Relaxed structures: P4mm BaTiO3(110) on Immm CsS(011)

4 cells of BaTiO3(110) on 3 of CsS(011), with [1-12] along [31-1]; the film is strained by +2.4% and −4.7% in the plane and +2.0% along its normal. The learned potential PET-MAD placed the film on the substrate, for up to three pairs of terminations. DFT then relaxed up to 6 Å on each side of the interface, with the rest of the substrate held and the rest of the film rigid, and the same atoms of each slab alone.

The interface (28 Ba, 24 Cs, 84 O, 24 S and 28 Ti atoms), relaxed in r2SCAN+rVV10:
188
Lattice="-7.6976 -5.7597 0 7.6976 -5.7597 0 0 0 56" pbc="T T F"
Cs -0.004 -8.969 7.554
Cs -2.57 -3.21 7.554
Cs 2.562 -3.21 7.554
S -5.139 -5.458 8.057
S -0.007 -5.458 8.057
S 5.125 -5.458 8.057
S -5.139 -4.126 9.703
S -0.007 -4.126 9.703
S 5.125 -4.126 9.703
Cs -2.573 -6.41 10.206
Cs 2.559 -6.41 10.206
Cs -0.007 -0.65 10.206
Cs -5.132 -4.29 13.201
Cs 0 -4.29 13.201
Cs 5.132 -4.29 13.201
S -2.566 -6.574 13.72
S 2.566 -6.574 13.72
S 0 -0.815 13.72
S 0 -10.994 15.345
S -2.566 -5.234 15.345
S 2.566 -5.234 15.345
Cs -5.132 -7.518 15.864
Cs 0 -7.518 15.864
Cs 5.132 -7.518 15.864
Cs 0 -11.144 18.855
Cs -2.566 -5.384 18.855
Cs 2.566 -5.384 18.855
S -5.132 -7.668 19.375
S 0 -7.668 19.375
S 5.132 -7.668 19.375
S -5.132 -6.328 20.999
S 0 -6.328 20.999
S 5.132 -6.328 20.999
Cs -2.566 -8.613 21.519
Cs 2.566 -8.613 21.519
Cs 0 -2.853 21.519
Cs -0.027 -6.557 24.612
Cs 5.11 -6.554 24.606
Cs -5.155 -6.603 24.678
S -2.514 -8.835 24.872
S 2.545 -8.743 24.901
S -0.106 -3.071 24.874
Cs 2.535 -4.188 26.638
S -2.438 -7.801 26.695
S 2.547 -7.658 26.715
S -0.185 -2.034 26.696
Cs 0.164 -10.116 26.845
Cs -2.772 -4.364 26.851
O -5.133 -5.574 28.793
O -1.24 -5.601 28.917
O 6.373 -5.602 28.924
O 2.567 -5.603 28.99
Ba 0.65 -7.122 29.947
Ba 4.482 -7.122 29.943
O 0.633 -9.778 30.01
Ba -3.199 -7.135 29.994
O -3.198 -4.018 30.007
Ba 0.632 -1.373 29.994
Ti -5.133 -4.429 30.121
O 0.653 -4.028 30.127
O 4.48 -4.03 30.132
Ti -1.308 -10.178 30.222
Ti -1.258 -4.42 30.215
Ti 2.566 -4.416 30.297
O -1.27 -8.408 31.495
O 2.567 -8.404 31.505
O -5.131 -5.623 31.5
O 2.567 -2.655 31.494
O -1.294 -2.647 31.497
O -1.291 -5.615 31.581
O 2.566 -5.618 31.64
O 6.425 -5.615 31.587
O -3.207 -7.082 32.934
O 0.646 -1.322 32.935
Ba 0.649 -9.973 32.971
Ti -5.137 -7.129 32.978
Ti -1.284 -7.131 32.974
O 0.642 -7.085 32.961
Ti 2.561 -7.144 32.97
O 4.494 -7.084 32.962
Ba -3.218 -4.213 32.968
Ba 0.631 -4.218 33.013
Ba 4.496 -4.219 33.014
Ti -1.293 -1.372 32.974
O -5.129 -5.679 34.334
O -1.282 -8.541 34.383
O 2.568 -8.548 34.387
O -1.287 -5.679 34.361
O 2.568 -5.67 34.387
O 6.423 -5.678 34.364
O -1.279 -2.781 34.383
O 2.568 -2.769 34.378
O 0.651 -10.01 35.764
Ti -1.3 -9.862 35.832
Ba -3.214 -7.039 35.811
Ba 0.635 -7.039 35.811
Ba 4.484 -7.039 35.811
O -3.198 -4.251 35.764
O 0.651 -4.251 35.764
O 4.5 -4.251 35.764
Ti -5.149 -4.102 35.832
Ti -1.3 -4.102 35.832
Ti 2.548 -4.102 35.832
Ba 0.635 -1.28 35.811
O -1.281 -8.57 37.176
O 2.567 -8.57 37.176
O -5.127 -5.657 37.239
O -1.279 -5.657 37.239
O 2.57 -5.657 37.239
O 6.419 -5.657 37.239
O -1.282 -2.81 37.176
O 2.567 -2.81 37.176
O -3.198 -7.131 38.632
O 0.651 -7.131 38.632
O 4.5 -7.131 38.632
O 0.651 -1.371 38.632
Ba 0.635 -9.919 38.679
Ti -5.149 -6.982 38.7
Ti -1.3 -6.982 38.7
Ti 2.548 -6.982 38.7
Ba -3.214 -4.159 38.679
Ba 0.635 -4.159 38.679
Ba 4.484 -4.159 38.679
Ti -1.3 -1.222 38.7
O -5.13 -5.69 40.044
O -1.281 -5.69 40.044
O 2.567 -5.69 40.044
O 6.416 -5.69 40.044
O -1.279 -8.537 40.107
O 2.57 -8.537 40.107
O -1.279 -2.777 40.107
O 2.57 -2.777 40.107
O 0.651 -10.01 41.5
Ba -3.214 -7.039 41.547
Ba 0.635 -7.039 41.547
Ba 4.484 -7.039 41.547
O -3.198 -4.251 41.5
O 0.651 -4.251 41.5
O 4.5 -4.251 41.5
Ba 0.635 -1.28 41.547
Ti -1.3 -9.862 41.568
Ti -5.149 -4.102 41.568
Ti -1.3 -4.102 41.568
Ti 2.548 -4.102 41.568
O -1.281 -8.57 42.912
O 2.567 -8.57 42.912
O -1.282 -2.81 42.912
O 2.567 -2.81 42.912
O -5.127 -5.657 42.975
O -1.279 -5.657 42.975
O 2.57 -5.657 42.975
O 6.419 -5.657 42.975
Ba 0.638 -10.002 44.353
Ti -5.14 -7.153 44.408
Ti -1.292 -7.153 44.408
Ti 2.557 -7.153 44.408
O -3.204 -7.108 44.373
O 0.645 -7.108 44.373
O 4.494 -7.108 44.373
Ba -3.211 -4.242 44.353
Ba 0.638 -4.242 44.353
Ba 4.487 -4.242 44.353
Ti -1.292 -1.393 44.408
O 0.645 -1.349 44.373
O -1.281 -8.436 45.81
O 2.568 -8.436 45.81
O -5.132 -5.662 45.773
O -1.283 -5.662 45.773
O 2.565 -5.662 45.773
O 6.414 -5.662 45.773
O -1.281 -2.676 45.81
O 2.568 -2.676 45.81
Ti -1.284 -10.266 47.191
Ti -5.133 -4.507 47.191
Ti -1.284 -4.507 47.191
Ti 2.565 -4.506 47.191
O 0.643 -9.83 47.291
O -3.206 -4.07 47.291
O 0.643 -4.07 47.291
O 4.492 -4.07 47.291
Ba -3.207 -7.179 47.354
Ba 0.642 -7.179 47.354
Ba 4.491 -7.179 47.354
Ba 0.642 -1.419 47.354
O -5.13 -5.717 48.428
O -1.281 -5.717 48.428
O 2.568 -5.717 48.428
O 6.416 -5.717 48.428

The strained slab of P4mm BaTiO3(110) alone (28 Ba, 84 O and 28 Ti atoms), relaxed in r2SCAN+rVV10:
140
Lattice="-7.6976 -5.7597 0 7.6976 -5.7597 0 0 0 33.6" pbc="T T F"
O -5.132 -5.723 7.064
O -1.284 -5.723 7.064
O 2.565 -5.723 7.064
O 6.414 -5.723 7.064
O 0.641 -9.811 8.179
Ba -3.208 -7.161 8.175
Ba 0.641 -7.161 8.175
Ba 4.489 -7.161 8.175
O -3.208 -4.051 8.179
O 0.641 -4.051 8.179
O 4.49 -4.051 8.179
Ba 0.641 -1.401 8.175
Ti -1.284 -10.254 8.279
Ti -5.133 -4.494 8.279
Ti -1.284 -4.494 8.279
Ti 2.565 -4.494 8.279
O -1.283 -8.412 9.671
O 2.566 -8.412 9.671
O -5.132 -5.626 9.714
O -1.283 -5.626 9.713
O 2.565 -5.626 9.714
O 6.414 -5.626 9.714
O -1.283 -2.652 9.671
O 2.566 -2.652 9.671
Ba 0.639 -9.981 11.109
Ti -5.135 -7.141 11.106
O -3.207 -7.073 11.097
Ti -1.286 -7.141 11.106
O 0.642 -7.073 11.097
Ti 2.563 -7.141 11.106
O 4.491 -7.073 11.097
Ba -3.21 -4.222 11.109
Ba 0.639 -4.222 11.109
Ba 4.488 -4.222 11.109
Ti -1.286 -1.381 11.106
O 0.642 -1.313 11.097
O -1.282 -8.535 12.531
O 2.567 -8.535 12.531
O -5.13 -5.661 12.518
O -1.281 -5.661 12.518
O 2.568 -5.661 12.518
O 6.416 -5.661 12.518
O -1.282 -2.775 12.531
O 2.567 -2.775 12.531
O 0.65 -10.013 13.893
Ba -3.215 -7.042 13.939
Ba 0.634 -7.042 13.939
Ba 4.483 -7.042 13.939
O -3.198 -4.254 13.893
O 0.65 -4.254 13.893
O 4.499 -4.254 13.893
Ba 0.634 -1.282 13.939
Ti -1.301 -9.865 13.961
Ti -5.15 -4.105 13.961
Ti -1.301 -4.105 13.961
Ti 2.548 -4.105 13.961
O -1.282 -8.573 15.304
O 2.567 -8.573 15.304
O -1.282 -2.813 15.304
O 2.567 -2.813 15.304
O -5.128 -5.66 15.368
O -1.279 -5.66 15.368
O 2.569 -5.66 15.368
O 6.418 -5.66 15.368
Ba 0.634 -9.922 16.808
O -3.198 -7.133 16.761
O 0.65 -7.134 16.761
O 4.499 -7.134 16.761
Ti -5.15 -6.985 16.829
Ti -1.301 -6.985 16.829
Ti 2.548 -6.985 16.829
Ba -3.215 -4.162 16.808
Ba 0.634 -4.162 16.808
Ba 4.483 -4.162 16.808
O 0.65 -1.374 16.761
Ti -1.301 -1.225 16.829
O -1.279 -8.54 18.236
O 2.569 -8.54 18.236
O -5.131 -5.693 18.172
O -1.282 -5.693 18.172
O 2.567 -5.693 18.172
O 6.415 -5.693 18.172
O -1.279 -2.78 18.236
O 2.569 -2.78 18.236
O 0.65 -10.013 19.629
O -3.198 -4.254 19.629
O 0.65 -4.254 19.629
O 4.499 -4.254 19.629
Ti -1.301 -9.865 19.697
Ba -3.215 -7.042 19.675
Ba 0.634 -7.042 19.675
Ba 4.483 -7.042 19.675
Ti -5.15 -4.105 19.697
Ti -1.301 -4.105 19.697
Ti 2.548 -4.105 19.697
Ba 0.634 -1.282 19.675
O -1.282 -8.573 21.041
O 2.567 -8.573 21.041
O -1.282 -2.813 21.041
O 2.567 -2.813 21.041
O -5.128 -5.66 21.104
O -1.279 -5.66 21.104
O 2.569 -5.66 21.104
O 6.418 -5.66 21.104
Ba 0.637 -10.005 22.482
Ti -5.141 -7.156 22.537
Ti -1.292 -7.156 22.537
Ti 2.557 -7.156 22.537
O -3.205 -7.111 22.502
O 0.644 -7.111 22.502
O 4.493 -7.111 22.502
Ba -3.212 -4.245 22.482
Ba 0.637 -4.245 22.482
Ba 4.486 -4.245 22.482
Ti -1.292 -1.396 22.537
O 0.644 -1.352 22.502
O -1.282 -8.439 23.939
O 2.567 -8.439 23.939
O -5.133 -5.665 23.902
O -1.284 -5.665 23.902
O 2.565 -5.665 23.902
O 6.413 -5.665 23.902
O -1.282 -2.679 23.939
O 2.567 -2.679 23.939
Ti -1.285 -10.269 25.32
Ti -5.134 -4.51 25.32
Ti -1.285 -4.51 25.32
Ti 2.564 -4.51 25.32
O 0.642 -9.833 25.42
O -3.207 -4.073 25.42
O 0.642 -4.073 25.42
O 4.491 -4.073 25.42
Ba -3.208 -7.182 25.483
Ba 0.641 -7.182 25.483
Ba 4.49 -7.182 25.483
Ba 0.641 -1.422 25.483
O -5.131 -5.72 26.557
O -1.282 -5.72 26.557
O 2.567 -5.72 26.557
O 6.416 -5.72 26.557
